Relaxed structures from a DFT study of HfCl4 adsorbed on bare InAs(110)

They can include metastable forms and reference structures, such as a clean host or a free molecule. Learned potentials proposed many of the starting structures, and made any amorphous part.

A slab (As30Cl4HfIn30), relaxed in r2SCAN+rVV10 with the first 24 atoms held:
65
Lattice="12.9027 0 0 0 12.1648 0 0 0 30" pbc="T T F"
As 2.15 1.718 5.001
As 6.451 1.719 5
As 10.752 1.718 5.001
As 2.151 7.801 5
As 6.451 7.801 5
As 10.752 7.801 5
In 0 0.429 5.724
In 4.301 0.43 5.723
In 8.601 0.43 5.723
In 0 6.512 5.723
In 4.301 6.512 5.723
In 8.602 6.512 5.723
In 2.15 3.001 7.326
In 6.451 3 7.326
In 10.753 3.001 7.326
In 2.151 9.083 7.326
In 6.451 9.083 7.326
In 10.752 9.083 7.326
As 0 4.536 7.421
As 4.301 4.535 7.42
As 8.602 4.535 7.42
As 0 10.617 7.421
As 4.301 10.618 7.421
As 8.602 10.618 7.421
In 4.292 0.028 9.538
As 6.458 7.605 9.55
As 10.755 1.543 9.563
As 2.137 1.556 9.56
As 6.456 1.557 9.563
In 0.003 6.056 9.579
In 4.284 6.084 9.556
In 8.625 6.072 9.567
As 2.139 7.632 9.569
As 10.764 7.627 9.56
In -0.001 12.156 9.57
In 8.603 12.162 9.578
As 0.01 4.494 11.715
As 4.298 4.499 11.673
As 8.622 4.502 11.694
In 6.425 9.191 11.671
As 8.61 10.645 11.739
As 12.898 10.631 11.727
As 4.274 10.671 11.662
In 2.159 2.937 11.843
In 10.761 2.944 11.832
In 6.464 2.968 11.828
In 2.153 9.111 11.788
In 10.752 9.092 11.781
In 4.097 6.43 13.369
In 8.756 6.428 13.422
In 12.901 6.495 13.369
In 0.016 0.422 13.466
In 4.369 0.308 13.566
In 8.571 0.358 13.582
As 6.423 7.597 13.834
As 6.454 1.769 14.145
As 2.1 7.843 14.147
As 10.799 7.837 14.127
As 2.191 1.672 14.163
As 10.755 1.694 14.165
Cl 4.766 10.446 15.342
Cl 8.207 10.846 15.924
Hf 6.665 9.023 16.105
Cl 8.345 7.48 16.736
Cl 5.371 8.528 17.968

A slab (As30Cl4HfIn30), relaxed in r2SCAN+rVV10 with the first 24 atoms held:
65
Lattice="12.9027 0 0 0 12.1648 0 0 0 30" pbc="T T F"
As 2.15 1.718 5.001
As 6.451 1.719 5
As 10.752 1.718 5.001
As 2.151 7.801 5
As 6.451 7.801 5
As 10.752 7.801 5
In 0 0.429 5.724
In 4.301 0.43 5.723
In 8.601 0.43 5.723
In 0 6.512 5.723
In 4.301 6.512 5.723
In 8.602 6.512 5.723
In 2.15 3.001 7.326
In 6.451 3 7.326
In 10.753 3.001 7.326
In 2.151 9.083 7.326
In 6.451 9.083 7.326
In 10.752 9.083 7.326
As 0 4.536 7.421
As 4.301 4.535 7.42
As 8.602 4.535 7.42
As 0 10.617 7.421
As 4.301 10.618 7.421
As 8.602 10.618 7.421
In 4.3 0.021 9.544
In 8.603 0.021 9.544
As 2.148 1.557 9.564
As 6.452 1.569 9.576
As 10.755 1.557 9.565
In 0 6.067 9.567
In 4.293 6.067 9.572
In 8.61 6.068 9.572
As 2.147 7.623 9.565
As 6.451 7.61 9.553
As 10.756 7.623 9.565
In 0 12.162 9.571
As 0 4.48 11.681
As 4.317 4.532 11.73
As 8.586 4.532 11.73
In 6.452 9.166 11.7
As 0 10.623 11.721
As 4.282 10.644 11.662
As 8.622 10.644 11.662
In 2.171 2.97 11.829
In 10.732 2.971 11.829
In 2.151 9.09 11.79
In 10.752 9.09 11.79
In 6.452 2.957 11.865
In -0.001 0.431 13.436
In 0.001 6.449 13.356
In 4.207 6.506 13.419
In 8.696 6.506 13.419
In 4.307 0.328 13.512
In 8.597 0.329 13.512
As 6.452 7.769 13.98
As 2.163 1.695 14.148
As 10.74 1.696 14.149
As 2.088 7.804 14.129
As 10.815 7.803 14.129
As 6.452 1.673 14.169
Cl 4.319 10.295 15.396
Cl 8.586 10.296 15.396
Hf 6.453 9.61 16.221
Cl 6.455 7.751 17.588
Cl 6.454 11.275 17.853

A slab (As30Cl4HfIn30), relaxed in r2SCAN+rVV10 with the first 24 atoms held:
65
Lattice="12.9027 0 0 0 12.1648 0 0 0 30" pbc="T T F"
As 2.15 1.718 5.001
As 6.451 1.719 5
As 10.752 1.718 5.001
As 2.151 7.801 5
As 6.451 7.801 5
As 10.752 7.801 5
In 0 0.429 5.724
In 4.301 0.43 5.723
In 8.601 0.43 5.723
In 0 6.512 5.723
In 4.301 6.512 5.723
In 8.602 6.512 5.723
In 2.15 3.001 7.326
In 6.451 3 7.326
In 10.753 3.001 7.326
In 2.151 9.083 7.326
In 6.451 9.083 7.326
In 10.752 9.083 7.326
As 0 4.536 7.421
As 4.301 4.535 7.42
As 8.602 4.535 7.42
As 0 10.617 7.421
As 4.301 10.618 7.421
As 8.602 10.618 7.421
In 4.299 6.101 9.544
In 8.602 6.1 9.545
As 2.146 1.541 9.565
As 6.451 1.527 9.553
As 10.756 1.541 9.565
In -0.001 6.08 9.572
As 2.148 7.638 9.565
As 6.451 7.649 9.575
As 10.753 7.637 9.564
In 0 12.149 9.567
In 4.292 12.15 9.573
In 8.611 12.15 9.573
In 6.449 3.08 11.7
As 12.901 4.54 11.722
As 4.28 4.56 11.663
As 8.619 4.559 11.665
As -0.001 10.562 11.681
As 4.314 10.614 11.73
As 8.586 10.611 11.728
In 2.149 3.007 11.79
In 10.751 3.006 11.791
In 2.17 9.052 11.829
In 10.732 9.052 11.828
In 6.449 9.039 11.862
In 4.206 0.424 13.417
In 8.694 0.419 13.418
In 12.901 0.366 13.356
In 0 6.512 13.438
In 4.304 6.41 13.513
In 8.596 6.415 13.509
As 6.451 1.682 13.981
As 2.086 1.72 14.129
As 10.812 1.718 14.129
As 2.162 7.78 14.15
As 10.74 7.778 14.148
As 6.449 7.756 14.167
Cl 4.326 4.203 15.392
Cl 8.581 4.215 15.403
Hf 6.454 3.518 16.232
Cl 6.467 1.651 17.59
Cl 6.44 5.175 17.871
